Relaxed point defects in Na8Bi7SbO24 (R3)

Each is one defect in a periodic cell, named by the atoms that it adds and removes. Nearby atoms may have rearranged, and its site needn't be the most stable one. Unless it was free, the lattice is the bulk crystal's, which may come from another functional.

O in place of one Sb atom (Bi21Na24O73Sb2, charge +1), loosely relaxed in r2SCAN:
120
Lattice="8.3273 4.8078 0 8.3273 -4.8078 0 0 3.2052 -21.2084" pbc="T T T"
Na 13.82 1.751 -20.875
Na 2.823 1.566 -20.795
Na 8.254 1.599 -20.846
O 9.201 3.474 -19.929
O 9.557 -0.107 -19.807
O 14.792 3.567 -19.819
O 8.984 6.377 -19.822
O 11.874 1.386 -19.694
O 6.186 1.497 -19.706
O 3.746 3.476 -19.692
O 12.311 4.522 -19.723
O 6.568 5.014 -19.446
Bi 10.883 3.09 -18.995
Bi 8.344 -1.546 -18.896
Bi 5.487 3.161 -18.565
Sb 5.556 0.005 -18.513
Sb 11.076 -0.031 -18.458
O 7.581 5.226 -18.5
O 7.277 6.296 -17.694
O 7.242 -0.373 -17.476
O 10.342 1.556 -17.543
O 1.644 3.402 -17.496
O 4.905 1.516 -17.39
O 7.067 3.414 -17.304
O 4.342 4.507 -17.324
O 12.897 3.601 -17.179
O 11.507 4.089 -17.196
Na 8.29 1.593 -16.385
Na 13.716 1.494 -16.256
Na 2.844 1.604 -16.319
Na 8.338 -1.546 -15.433
Na 5.564 3.184 -15.354
Na 11.086 3.108 -15.222
O 3.746 0.234 -14.454
O 9.33 0.272 -14.488
O 6.686 1.387 -14.49
O 3.455 3.094 -14.457
O 8.966 3.111 -14.502
O 14.568 3.083 -14.453
O 6.515 5.069 -14.464
O 9.453 6.223 -14.5
O 12.242 1.388 -14.439
Bi 5.556 -0.025 -13.418
Bi 11.104 -0.028 -13.396
Bi 8.326 4.801 -13.433
Bi 2.778 1.578 -13.091
Bi 8.329 1.59 -13.108
Bi 13.884 1.587 -13.058
O 10.39 -1.542 -12.065
O 7.223 0.139 -12.074
O 4.598 1.346 -12.067
O 15.707 1.34 -12.053
O 10.142 1.356 -12.072
O 7.623 3.281 -12.09
O 13.174 3.281 -12.056
O 9.989 4.931 -12.084
O 12.766 0.13 -12.041
Na 8.328 -1.608 -10.989
Na 5.565 3.186 -10.996
Na 11.102 3.196 -10.988
Na 5.552 0.005 -10.152
Na 8.33 4.81 -10.159
Na 11.108 0.006 -10.146
O 6.673 -1.761 -9.153
O 3.464 -0.082 -9.151
O 9.019 -0.083 -9.15
O 0.969 1.863 -9.153
O 6.523 1.864 -9.157
O 12.073 1.865 -9.153
O 3.897 3.045 -9.155
O 9.448 3.047 -9.152
O 6.242 4.726 -9.151
Bi 2.777 1.609 -8.113
Bi 8.328 1.608 -8.113
Bi 13.88 1.61 -8.113
Bi 8.327 -1.594 -7.784
Bi 5.553 3.211 -7.787
Bi 11.105 3.213 -7.783
O 7.635 0.096 -6.75
O 13.188 0.095 -6.753
O 4.435 1.77 -6.75
O 7.209 -3.036 -6.747
O 10.135 -1.85 -6.746
O 2.086 0.096 -6.749
O 9.984 1.772 -6.748
O 7.36 2.958 -6.746
O 12.912 2.959 -6.745
Na 5.55 0.009 -5.728
Na 11.102 0.009 -5.745
Na 8.328 4.817 -5.733
Na 2.77 1.617 -4.9
Na 8.323 1.624 -4.897
Na 13.88 1.618 -4.899
O 12.066 -1.341 -3.857
O 9.43 -0.137 -3.852
O 9.023 -3.281 -3.837
O 6.508 -1.342 -3.833
O 3.885 -0.126 -3.825
O 14.994 -0.138 -3.845
O 6.246 1.529 -3.84
O 11.802 1.536 -3.847
O 9.292 3.467 -3.838
Bi 8.324 -1.588 -2.812
Bi 5.548 3.224 -2.823
Bi 11.104 3.22 -2.808
Bi 5.554 0.021 -2.478
Bi 11.094 0.018 -2.508
Bi 8.324 4.821 -2.485
O 9.991 -1.43 -1.457
O 12.892 -0.239 -1.451
O 7.644 -3.102 -1.435
O 4.424 -1.402 -1.423
O 1.791 -0.261 -1.418
O 7.356 -0.233 -1.423
O 4.893 1.715 -1.42
O 10.44 1.702 -1.433
O 7.193 3.398 -1.432
Na 2.789 1.604 -0.5
Na 13.866 1.626 -0.526
Na 8.372 1.654 -0.387

O in place of one Sb atom (Bi21Na24O73Sb2, charge +3), loosely relaxed in r2SCAN:
120
Lattice="8.3273 4.8078 0 8.3273 -4.8078 0 0 3.2052 -21.2084" pbc="T T T"
Na 13.869 1.801 -20.951
Na 8.355 1.666 -20.855
Na 2.77 1.606 -20.809
O 9.473 3.428 -19.867
O 14.786 3.636 -19.835
O 8.997 6.442 -19.782
O 9.57 0.04 -19.748
O 11.981 1.362 -19.67
O 3.661 3.447 -19.667
O 12.306 4.751 -19.671
O 6.322 1.512 -19.619
O 6.422 5.139 -19.332
Bi 8.378 -1.468 -18.968
Bi 11.196 3.117 -18.871
Bi 5.439 3.132 -18.639
Sb 5.563 -0.033 -18.44
Sb 11.107 -0.004 -18.439
O 6.913 5.794 -18.335
O 8.495 4.156 -17.898
O 1.637 3.493 -17.474
O 7.24 -0.47 -17.432
O 10.533 1.614 -17.443
O 12.745 3.462 -17.434
O 5.004 1.535 -17.325
O 7.581 3.315 -17.347
O 4.427 4.439 -17.3
O 9.589 4.246 -17.167
Na 8.456 1.364 -16.265
Na 13.683 1.566 -16.294
Na 2.788 1.709 -16.317
Na 8.315 -1.583 -15.358
Na 11.092 3.12 -15.373
Na 5.503 3.121 -15.253
O 3.737 0.232 -14.515
O 6.701 1.349 -14.498
O 12.206 1.367 -14.465
O 9.003 3.043 -14.459
O 3.405 3.081 -14.477
O 14.521 3.063 -14.515
O 6.528 5.038 -14.531
O 9.433 6.181 -14.525
O 9.304 0.214 -14.436
Bi 8.317 4.752 -13.452
Bi 5.537 -0.05 -13.449
Bi 11.091 -0.048 -13.384
Bi 2.758 1.55 -13.116
Bi 8.314 1.556 -13.066
Bi 13.872 1.557 -13.115
O 10.392 -1.578 -12.062
O 7.191 0.098 -12.075
O 12.774 0.106 -12.068
O 4.582 1.319 -12.102
O 15.692 1.319 -12.108
O 13.172 3.248 -12.095
O 7.595 3.261 -12.085
O 9.972 4.912 -12.097
O 10.129 1.315 -12.035
Na 8.314 -1.647 -11.012
Na 5.537 3.157 -11.009
Na 11.113 3.179 -11.017
Na 5.557 -0.003 -10.193
Na 11.103 -0.004 -10.168
Na 8.33 4.803 -10.194
O 6.679 -1.758 -9.153
O 3.471 -0.082 -9.154
O 6.522 1.86 -9.153
O 12.074 1.86 -9.154
O 3.904 3.05 -9.157
O 9.456 3.051 -9.158
O 6.25 4.724 -9.151
O 9.019 -0.084 -9.149
O 0.964 1.857 -9.149
Bi 2.779 1.615 -8.121
Bi 8.333 1.616 -8.119
Bi 13.884 1.614 -8.118
Bi 8.332 -1.59 -7.781
Bi 5.556 3.214 -7.785
Bi 11.109 3.216 -7.787
O 10.145 -1.838 -6.752
O 2.093 0.105 -6.754
O 7.64 0.108 -6.753
O 13.195 0.105 -6.754
O 4.433 1.777 -6.752
O 9.985 1.78 -6.75
O 7.368 2.971 -6.751
O 12.92 2.972 -6.753
O 7.207 -3.025 -6.745
Na 5.559 0.027 -5.723
Na 11.116 0.028 -5.722
Na 8.34 4.834 -5.721
Na 2.799 1.659 -4.888
Na 8.349 1.668 -4.883
Na 13.901 1.668 -4.885
O 15.023 -0.084 -3.85
O 9.057 -3.216 -3.812
O 6.536 -1.292 -3.809
O 12.083 -1.29 -3.849
O 3.914 -0.08 -3.824
O 9.454 -0.09 -3.833
O 6.263 1.58 -3.848
O 11.816 1.595 -3.844
O 9.321 3.529 -3.834
Bi 8.349 -1.526 -2.783
Bi 5.575 3.276 -2.833
Bi 11.13 3.281 -2.798
Bi 5.578 0.085 -2.473
Bi 11.123 0.078 -2.502
Bi 8.344 4.877 -2.482
O 12.928 -0.17 -1.46
O 7.681 -3.048 -1.412
O 10.02 -1.356 -1.423
O 4.438 -1.321 -1.401
O 1.805 -0.202 -1.405
O 7.372 -0.173 -1.393
O 4.913 1.777 -1.42
O 10.465 1.759 -1.431
O 7.223 3.442 -1.44
Na 5.564 -3.099 -0.528
Na 2.822 1.659 -0.48
Na 8.435 1.716 -0.364

O in place of one Sb atom (Bi21Na24O73Sb2, charge -1), loosely relaxed in r2SCAN:
120
Lattice="8.3273 4.8078 0 8.3273 -4.8078 0 0 3.2052 -21.2084" pbc="T T T"
Na 13.904 1.572 -20.765
Na 2.753 1.601 -20.741
Na 8.303 1.663 -20.743
O 9.507 3.391 -19.991
O 6.461 4.489 -20.029
O 8.994 6.554 -19.958
O 14.708 3.457 -19.661
O 12.271 4.732 -19.669
O 9.486 0.009 -19.625
O 6.287 1.402 -19.635
O 11.91 1.379 -19.631
O 3.602 3.4 -19.588
Bi 8.349 -1.586 -18.834
Bi 11.08 3.146 -18.847
Bi 5.595 3.257 -18.763
Sb 5.526 0.004 -18.423
Sb 11.108 -0.02 -18.395
O 8.332 4.874 -17.762
O 7.195 -0.466 -17.355
O 10.495 1.622 -17.389
O 1.64 3.484 -17.371
O 12.638 3.571 -17.367
O 5.045 1.629 -17.348
O 7.22 3.531 -17.262
O 4.446 4.522 -17.342
O 9.581 4.596 -17.221
O 7.833 6.073 -17.229
Na 8.324 1.561 -16.517
Na 13.817 1.59 -16.474
Na 2.814 1.684 -16.459
Na 8.38 -1.576 -15.541
Na 11.113 3.143 -15.543
Na 5.535 3.235 -15.542
O 3.736 0.244 -14.489
O 9.314 0.259 -14.484
O 12.236 1.446 -14.471
O 6.682 1.457 -14.496
O 3.484 3.116 -14.466
O 9.058 3.123 -14.464
O 14.594 3.109 -14.493
O 6.522 5.054 -14.468
O 9.45 6.283 -14.454
Bi 5.565 0.001 -13.477
Bi 8.341 4.813 -13.45
Bi 11.118 0.001 -13.438
Bi 2.789 1.602 -13.116
Bi 8.338 1.608 -13.134
Bi 13.897 1.607 -13.121
O 10.433 -1.512 -12.068
O 7.221 0.156 -12.101
O 12.774 0.172 -12.068
O 4.607 1.348 -12.091
O 10.14 1.346 -12.071
O 15.702 1.351 -12.069
O 7.647 3.295 -12.085
O 13.2 3.303 -12.097
O 9.997 4.969 -12.071
Na 8.344 -1.597 -11.053
Na 5.567 3.207 -11.055
Na 11.119 3.201 -11.055
Na 5.564 0.004 -10.224
Na 11.115 0.001 -10.203
Na 8.341 4.81 -10.208
O 6.675 -1.76 -9.167
O 3.48 -0.085 -9.161
O 9.029 -0.086 -9.161
O 0.977 1.858 -9.166
O 6.528 1.856 -9.17
O 12.08 1.859 -9.171
O 3.901 3.043 -9.165
O 9.452 3.045 -9.165
O 6.254 4.72 -9.161
Bi 2.784 1.603 -8.118
Bi 8.334 1.603 -8.121
Bi 13.886 1.605 -8.124
Bi 8.332 -1.601 -7.799
Bi 5.558 3.205 -7.8
Bi 11.112 3.207 -7.8
O 7.22 -3.052 -6.767
O 10.144 -1.848 -6.762
O 2.08 0.088 -6.769
O 7.631 0.089 -6.769
O 13.182 0.09 -6.774
O 4.446 1.757 -6.764
O 9.998 1.756 -6.768
O 7.37 2.96 -6.763
O 12.922 2.959 -6.764
Na 5.556 0.001 -5.678
Na 11.107 0.003 -5.681
Na 8.33 4.809 -5.681
Na 2.777 1.607 -4.83
Na 8.332 1.606 -4.839
Na 13.88 1.608 -4.845
O 8.998 -3.301 -3.859
O 12.075 -1.313 -3.868
O 3.916 -0.172 -3.861
O 9.446 -0.166 -3.858
O 15.001 -0.159 -3.855
O 6.244 1.521 -3.854
O 9.304 3.469 -3.859
O 6.52 -1.342 -3.849
O 11.794 1.518 -3.848
Bi 8.328 -1.612 -2.805
Bi 5.542 3.215 -2.813
Bi 11.114 3.215 -2.805
Bi 5.563 0.014 -2.463
Bi 11.088 0.011 -2.467
Bi 8.328 4.797 -2.469
O 10.01 -1.492 -1.487
O 1.837 -0.208 -1.478
O 7.384 -0.246 -1.451
O 4.796 1.704 -1.5
O 10.39 1.713 -1.459
O 7.2 3.348 -1.456
O 7.626 -3.128 -1.443
O 4.446 -1.438 -1.44
O 12.903 -0.24 -1.44
Na 13.873 1.608 -0.361
Na 2.781 1.597 -0.321
Na 8.308 1.618 -0.076

O in place of one Sb atom (Bi21Na24O73Sb2, charge -3), loosely relaxed in r2SCAN:
120
Lattice="8.3273 4.8078 0 8.3273 -4.8078 0 0 3.2052 -21.2084" pbc="T T T"
Na 2.724 1.604 -20.721
Na 8.303 1.59 -20.688
Na 13.959 1.625 -20.682
O 9.647 3.291 -20.155
O 6.473 4.471 -20.072
O 8.968 6.653 -20.024
O 6.206 1.462 -19.735
O 12.268 4.753 -19.669
O 11.938 1.372 -19.613
O 3.594 3.425 -19.624
O 14.721 3.533 -19.649
O 9.479 -0.018 -19.549
Bi 11.102 3.152 -18.828
Bi 5.551 3.268 -18.826
Bi 8.307 -1.658 -18.673
Sb 11.107 -0.026 -18.379
Sb 5.546 0.063 -18.445
O 8.386 4.448 -17.745
O 7.209 -0.111 -17.408
O 4.976 1.711 -17.415
O 12.672 3.634 -17.357
O 4.531 4.537 -17.38
O 10.603 1.6 -17.338
O 7.519 3.423 -17.321
O 1.739 3.517 -17.294
O 9.667 4.263 -17.258
O 7.601 6.759 -17.185
Na 2.72 1.591 -16.525
Na 13.827 1.689 -16.541
Na 8.478 1.506 -16.429
Na 5.525 3.213 -15.595
Na 11.107 3.162 -15.558
Na 8.332 -1.533 -15.546
O 3.723 0.244 -14.472
O 12.219 1.458 -14.457
O 3.487 3.116 -14.456
O 14.582 3.127 -14.46
O 6.499 5.026 -14.455
O 9.437 6.276 -14.461
O 9.284 0.253 -14.438
O 6.668 1.481 -14.442
O 9.066 3.108 -14.424
Bi 5.55 0.01 -13.446
Bi 11.109 0.001 -13.433
Bi 8.326 4.812 -13.447
Bi 2.77 1.606 -13.116
Bi 8.327 1.61 -13.08
Bi 13.886 1.61 -13.119
O 10.418 -1.511 -12.059
O 7.202 0.162 -12.052
O 12.767 0.172 -12.06
O 4.576 1.347 -12.059
O 15.693 1.361 -12.066
O 13.185 3.298 -12.069
O 9.983 4.972 -12.064
O 10.141 1.342 -12.039
O 7.636 3.31 -12.048
Na 8.336 -1.598 -11.033
Na 5.546 3.206 -11.037
Na 11.112 3.209 -11.037
Na 5.552 -0.008 -10.205
Na 11.11 -0.004 -10.199
Na 8.333 4.806 -10.205
O 6.675 -1.763 -9.166
O 3.476 -0.099 -9.165
O 9.031 -0.103 -9.165
O 0.965 1.846 -9.167
O 6.512 1.846 -9.172
O 12.067 1.848 -9.175
O 3.895 3.046 -9.163
O 9.449 3.045 -9.171
O 6.252 4.705 -9.168
Bi 2.778 1.593 -8.128
Bi 8.33 1.593 -8.138
Bi 13.881 1.593 -8.137
Bi 8.331 -1.611 -7.788
Bi 5.553 3.198 -7.79
Bi 11.106 3.197 -7.793
O 7.211 -3.068 -6.766
O 10.146 -1.86 -6.754
O 2.079 0.084 -6.761
O 7.624 0.086 -6.767
O 13.177 0.087 -6.766
O 4.437 1.744 -6.76
O 9.987 1.742 -6.768
O 7.372 2.95 -6.763
O 12.924 2.948 -6.762
Na 5.553 -0.013 -5.708
Na 11.105 -0.009 -5.703
Na 8.327 4.796 -5.705
Na 8.321 1.596 -4.871
Na 13.872 1.592 -4.879
Na 2.782 1.607 -4.844
O 8.985 -3.314 -3.88
O 6.515 -1.354 -3.868
O 12.074 -1.317 -3.871
O 3.922 -0.181 -3.882
O 9.444 -0.17 -3.875
O 14.992 -0.169 -3.856
O 6.235 1.517 -3.867
O 11.79 1.507 -3.862
O 9.293 3.455 -3.875
Bi 8.327 -1.621 -2.825
Bi 5.536 3.203 -2.808
Bi 11.111 3.212 -2.83
Bi 5.567 0.01 -2.474
Bi 11.076 0.003 -2.469
Bi 8.329 4.787 -2.473
O 7.613 -3.133 -1.465
O 10.01 -1.527 -1.522
O 4.445 -1.449 -1.463
O 1.854 -0.193 -1.516
O 7.396 -0.246 -1.478
O 4.79 1.692 -1.501
O 10.387 1.72 -1.481
O 7.196 3.339 -1.466
O 12.895 -0.244 -1.444
Na 2.769 1.602 -0.278
Na 13.864 1.6 -0.344
Na 8.377 1.629 -0.007

O in place of one Sb atom (Bi21Na24O73Sb2, charge -2, atomic moments summing to 0.9 μB), loosely relaxed in r2SCAN:
120
Lattice="8.3273 4.8078 0 8.3273 -4.8078 0 0 3.2052 -21.2084" pbc="T T T"
Na 2.735 1.607 -20.724
Na 8.308 1.606 -20.708
Na 13.952 1.636 -20.697
O 9.609 3.316 -20.13
O 6.483 4.502 -20.057
O 8.975 6.615 -20
O 6.233 1.455 -19.719
O 14.725 3.528 -19.652
O 12.266 4.759 -19.669
O 9.483 -0.009 -19.573
O 11.935 1.388 -19.618
O 3.601 3.429 -19.633
Bi 11.087 3.168 -18.832
Bi 5.562 3.271 -18.837
Bi 8.321 -1.627 -18.713
Sb 11.115 -0.015 -18.389
Sb 5.541 0.058 -18.436
O 8.391 4.488 -17.762
O 7.21 -0.189 -17.39
O 10.583 1.608 -17.355
O 5.01 1.709 -17.406
O 12.661 3.638 -17.357
O 4.53 4.532 -17.389
O 1.723 3.515 -17.319
O 7.507 3.461 -17.324
O 9.69 4.303 -17.258
O 7.623 6.696 -17.225
Na 13.812 1.679 -16.566
Na 8.458 1.505 -16.463
Na 2.755 1.616 -16.535
Na 5.519 3.215 -15.6
Na 11.114 3.152 -15.566
Na 8.345 -1.568 -15.549
O 3.73 0.238 -14.478
O 12.214 1.447 -14.459
O 3.489 3.115 -14.453
O 14.585 3.116 -14.468
O 6.508 5.02 -14.458
O 9.442 6.261 -14.464
O 9.288 0.246 -14.447
O 6.662 1.474 -14.448
O 9.063 3.103 -14.429
Bi 5.551 -0.001 -13.452
Bi 11.106 -0.005 -13.431
Bi 8.33 4.801 -13.446
Bi 2.775 1.598 -13.124
Bi 8.325 1.602 -13.098
Bi 13.885 1.598 -13.131
O 10.42 -1.522 -12.062
O 7.203 0.157 -12.061
O 12.762 0.17 -12.06
O 4.577 1.335 -12.066
O 15.689 1.346 -12.07
O 7.642 3.297 -12.053
O 13.191 3.288 -12.078
O 9.983 4.972 -12.062
O 10.132 1.332 -12.044
Na 8.33 -1.608 -11.054
Na 5.548 3.201 -11.06
Na 11.108 3.2 -11.058
Na 5.553 -0.006 -10.22
Na 11.109 -0.006 -10.208
Na 8.332 4.804 -10.216
O 6.67 -1.765 -9.162
O 3.473 -0.094 -9.157
O 9.026 -0.095 -9.157
O 0.966 1.849 -9.162
O 6.517 1.848 -9.165
O 12.07 1.851 -9.166
O 3.893 3.04 -9.16
O 9.445 3.042 -9.163
O 6.249 4.712 -9.159
Bi 2.775 1.596 -8.116
Bi 8.327 1.597 -8.121
Bi 13.879 1.596 -8.123
Bi 8.327 -1.608 -7.793
Bi 5.551 3.199 -7.795
Bi 11.103 3.2 -7.795
O 7.213 -3.061 -6.764
O 10.14 -1.853 -6.756
O 2.069 0.082 -6.765
O 7.62 0.084 -6.767
O 13.172 0.084 -6.769
O 4.438 1.749 -6.761
O 9.99 1.747 -6.764
O 7.365 2.956 -6.761
O 12.917 2.954 -6.761
Na 5.547 -0.004 -5.671
Na 11.099 -0.001 -5.667
Na 8.32 4.805 -5.67
Na 2.773 1.604 -4.816
Na 8.326 1.604 -4.833
Na 13.877 1.599 -4.839
O 8.987 -3.311 -3.871
O 6.519 -1.341 -3.867
O 12.075 -1.313 -3.869
O 3.918 -0.178 -3.873
O 9.444 -0.167 -3.865
O 14.999 -0.169 -3.856
O 6.237 1.519 -3.861
O 11.789 1.51 -3.854
O 9.301 3.467 -3.869
Bi 8.325 -1.618 -2.816
Bi 5.537 3.208 -2.805
Bi 11.113 3.213 -2.814
Bi 5.565 0.012 -2.467
Bi 11.081 0.006 -2.46
Bi 8.328 4.789 -2.463
O 7.611 -3.129 -1.463
O 10.015 -1.526 -1.519
O 4.451 -1.45 -1.459
O 1.845 -0.204 -1.494
O 7.391 -0.248 -1.466
O 4.784 1.693 -1.507
O 10.384 1.716 -1.472
O 7.199 3.337 -1.46
O 12.902 -0.237 -1.444
Na 2.775 1.606 -0.284
Na 13.868 1.606 -0.34
Na 8.351 1.616 -0.024

Na in place of one O atom (Bi21Na25O71Sb3, charge +1), loosely relaxed in r2SCAN:
120
Lattice="8.3273 4.8078 0 8.3273 -4.8078 0 0 3.2052 -21.2084" pbc="T T T"
Na 8.4 1.615 -20.782
Na 2.824 1.571 -20.673
Na 13.94 1.618 -20.482
O 9.556 -0.154 -19.665
O 6.297 1.45 -19.667
O 11.824 1.444 -19.661
O 3.751 3.482 -19.665
O 9.31 3.491 -19.662
O 14.889 3.519 -19.68
O 6.789 4.648 -19.658
O 12.342 4.643 -19.672
O 9.065 6.25 -19.645
Bi 8.392 -1.613 -18.651
Bi 5.607 3.191 -18.665
Bi 11.158 3.195 -18.654
Sb 5.614 -0.01 -18.407
Sb 11.158 -0.01 -18.401
Sb 8.384 4.795 -18.39
O 7.296 -0.272 -17.363
O 4.978 1.577 -17.381
O 10.535 1.58 -17.366
O 1.77 3.466 -17.362
O 7.313 3.46 -17.366
O 12.882 3.453 -17.381
O 4.526 4.544 -17.378
O 10.073 4.535 -17.359
O 7.744 6.388 -17.369
Na 2.833 1.59 -16.393
Na 8.383 1.59 -16.398
Na 13.929 1.588 -16.382
Na 8.363 -1.617 -15.492
Na 5.596 3.189 -15.504
Na 11.141 3.19 -15.494
O 3.77 0.231 -14.483
O 9.324 0.235 -14.486
O 6.696 1.439 -14.47
O 12.253 1.436 -14.473
O 3.523 3.095 -14.466
O 9.064 3.093 -14.472
O 14.612 3.091 -14.474
O 6.543 5.031 -14.472
O 9.479 6.24 -14.478
Bi 5.584 -0.022 -13.459
Bi 11.135 -0.02 -13.459
Bi 8.363 4.788 -13.456
Bi 2.807 1.585 -13.12
Bi 8.358 1.58 -13.121
Bi 13.913 1.583 -13.117
O 10.439 -1.531 -12.086
O 7.237 0.138 -12.081
O 12.775 0.159 -12.074
O 4.607 1.304 -12.073
O 10.159 1.316 -12.07
O 15.721 1.325 -12.074
O 7.692 3.277 -12.078
O 13.224 3.273 -12.078
O 10.014 4.956 -12.073
Na 5.584 3.185 -11.265
Na 8.353 -1.625 -11.075
Na 11.129 3.171 -11.102
Na 5.56 -0.049 -10.269
Na 11.115 -0.014 -10.27
Na 8.386 4.786 -10.265
O 6.615 1.789 -9.292
O 3.854 2.966 -9.28
O 6.258 4.76 -9.289
O 6.677 -1.75 -9.1
O 3.514 -0.112 -9.108
O 9.078 -0.136 -9.099
O 0.97 1.8 -9.09
O 12.078 1.81 -9.132
O 9.455 3.03 -9.123
Bi 2.795 1.574 -8.088
Bi 8.36 1.557 -8.113
Bi 13.898 1.576 -8.116
Bi 5.577 3.169 -8.098
Bi 8.344 -1.636 -7.755
Bi 11.121 3.177 -7.787
O 13.255 -0.047 -6.839
O 4.523 1.809 -6.826
O 7.278 2.924 -6.829
O 7.214 -3.096 -6.737
O 10.171 -1.862 -6.705
O 2.168 0.064 -6.705
O 7.663 0.069 -6.706
O 9.964 1.781 -6.705
O 12.886 2.827 -6.694
Na 11.189 0.071 -5.814
Na 8.41 4.747 -5.77
Na 5.508 -0.131 -5.719
Na 5.499 3.165 -5.272
Na 8.24 1.636 -4.909
Na 2.746 1.494 -4.788
Na 13.926 1.562 -4.806
O 8.966 -3.461 -3.997
O 6.443 -1.375 -3.913
O 3.851 -0.248 -3.81
O 11.604 1.316 -3.772
O 6.177 1.52 -3.783
O 9.241 3.315 -3.788
O 14.904 -0.32 -3.743
O 12.141 -1.41 -3.593
Bi 8.44 -1.536 -3.038
Bi 11.052 3.137 -2.754
Bi 5.556 -0.139 -2.471
Bi 5.639 3.08 -2.462
Bi 8.344 4.834 -2.512
Bi 11.293 -0.043 -2.153
O 7.725 -3.005 -1.609
O 4.422 -1.599 -1.454
O 1.817 -0.263 -1.451
O 7.375 -0.263 -1.507
O 10.082 -1.45 -1.359
O 4.907 1.521 -1.281
O 10.394 1.649 -1.333
O 7.342 3.396 -1.291
O 13.07 -0.273 -1.162
Na 5.747 -3.156 -0.336
Na 2.784 1.528 -0.328
Na 8.313 1.529 -0.317

Na in place of one O atom (Bi21Na25O71Sb3, charge +3), loosely relaxed in r2SCAN:
120
Lattice="8.3273 4.8078 0 8.3273 -4.8078 0 0 3.2052 -21.2084" pbc="T T T"
Na 8.179 1.799 -20.865
Na 13.857 1.583 -20.795
Na 2.777 1.596 -20.711
O 6.207 1.421 -19.686
O 9.238 3.473 -19.662
O 14.766 3.467 -19.719
O 12.234 4.627 -19.707
O 11.621 1.394 -19.628
O 6.692 4.63 -19.609
O 8.947 6.24 -19.6
O 3.681 3.561 -19.518
Bi 5.587 3.13 -18.601
Bi 11.071 3.227 -18.626
Bi 8.089 -1.8 -18.522
Sb 5.483 -0.016 -18.457
Sb 8.302 4.704 -18.361
Sb 11.335 0.084 -18.162
O 9.909 -1.15 -17.684
O 7.182 -0.276 -17.404
O 4.849 1.539 -17.405
O 7.304 3.328 -17.367
O 12.833 3.396 -17.44
O 10.003 4.553 -17.359
O 10.502 1.612 -17.279
O 7.626 6.257 -17.273
O 4.618 4.52 -17.202
Na 2.783 1.511 -16.216
Na 8.326 1.544 -16.213
Na 13.879 1.621 -16.144
Na 11.073 3.172 -15.253
Na 5.556 3.194 -15.237
Na 8.306 -1.62 -15.102
O 3.744 0.251 -14.454
O 9.312 0.271 -14.462
O 6.677 1.382 -14.456
O 3.402 3.104 -14.481
O 9.452 6.188 -14.465
O 12.229 1.404 -14.434
O 8.966 3.096 -14.445
O 14.519 3.097 -14.43
O 6.516 5.074 -14.426
Bi 5.535 -0.016 -13.383
Bi 11.096 -0.017 -13.385
Bi 8.313 4.786 -13.381
Bi 2.761 1.586 -13.068
Bi 8.314 1.585 -13.053
Bi 13.866 1.588 -13.023
O 10.369 -1.533 -12.065
O 4.582 1.365 -12.055
O 7.207 0.121 -12.049
O 12.752 0.121 -12.032
O 10.132 1.343 -12.043
O 15.695 1.356 -12.034
O 7.604 3.275 -12.042
O 13.154 3.287 -12.031
O 9.983 4.94 -12.048
Na 8.316 -1.61 -10.976
Na 5.544 3.194 -10.98
Na 11.085 3.192 -10.988
Na 5.562 -0.002 -10.153
Na 11.086 0.016 -10.153
Na 8.312 4.795 -10.155
O 3.467 -0.104 -9.181
O 0.937 1.861 -9.183
O 3.897 3.066 -9.181
O 6.651 -1.755 -9.125
O 9.007 -0.081 -9.137
O 12.063 1.846 -9.132
O 6.514 1.858 -9.14
O 9.435 3.038 -9.146
O 6.248 4.728 -9.121
Bi 2.767 1.605 -8.208
Bi 8.319 1.605 -8.102
Bi 13.869 1.604 -8.096
Bi 8.322 -1.598 -7.79
Bi 5.539 3.208 -7.789
Bi 11.092 3.211 -7.796
O 10.15 -1.853 -6.793
O 2.057 0.11 -6.804
O 4.413 1.744 -6.796
O 7.199 -3.018 -6.716
O 7.668 0.085 -6.715
O 13.19 0.082 -6.72
O 9.966 1.805 -6.716
O 7.326 2.931 -6.715
O 12.884 2.951 -6.721
Na 5.568 0.007 -5.833
Na 11.077 0.022 -5.814
Na 8.306 4.798 -5.817
Na 2.763 1.595 -5.209
Na 8.326 1.63 -4.936
Na 13.853 1.621 -4.948
O 9.097 -3.265 -3.751
O 6.484 -1.352 -3.806
O 12.019 -1.401 -3.759
O 9.427 -0.1 -3.765
O 14.986 -0.085 -3.788
O 6.262 1.547 -3.788
O 11.821 1.535 -3.755
O 3.817 -0.066 -3.748
O 9.271 3.456 -3.731
Bi 8.303 -1.566 -2.799
Bi 5.559 3.249 -2.798
Bi 11.097 3.212 -2.742
Na 2.756 1.635 -2.643
Bi 5.557 0.026 -2.474
Bi 11.091 0.04 -2.43
Bi 8.3 4.834 -2.429
O 7.645 -3.07 -1.385
O 10.016 -1.49 -1.418
O 4.423 -1.372 -1.375
O 12.891 -0.262 -1.387
O 7.358 -0.209 -1.412
O 1.821 -0.137 -1.381
O 4.788 1.709 -1.446
O 7.175 3.409 -1.372
O 10.422 1.724 -1.345
Na 13.85 1.612 -0.481
Na 8.315 1.657 -0.429
Na 2.922 1.577 -0.144
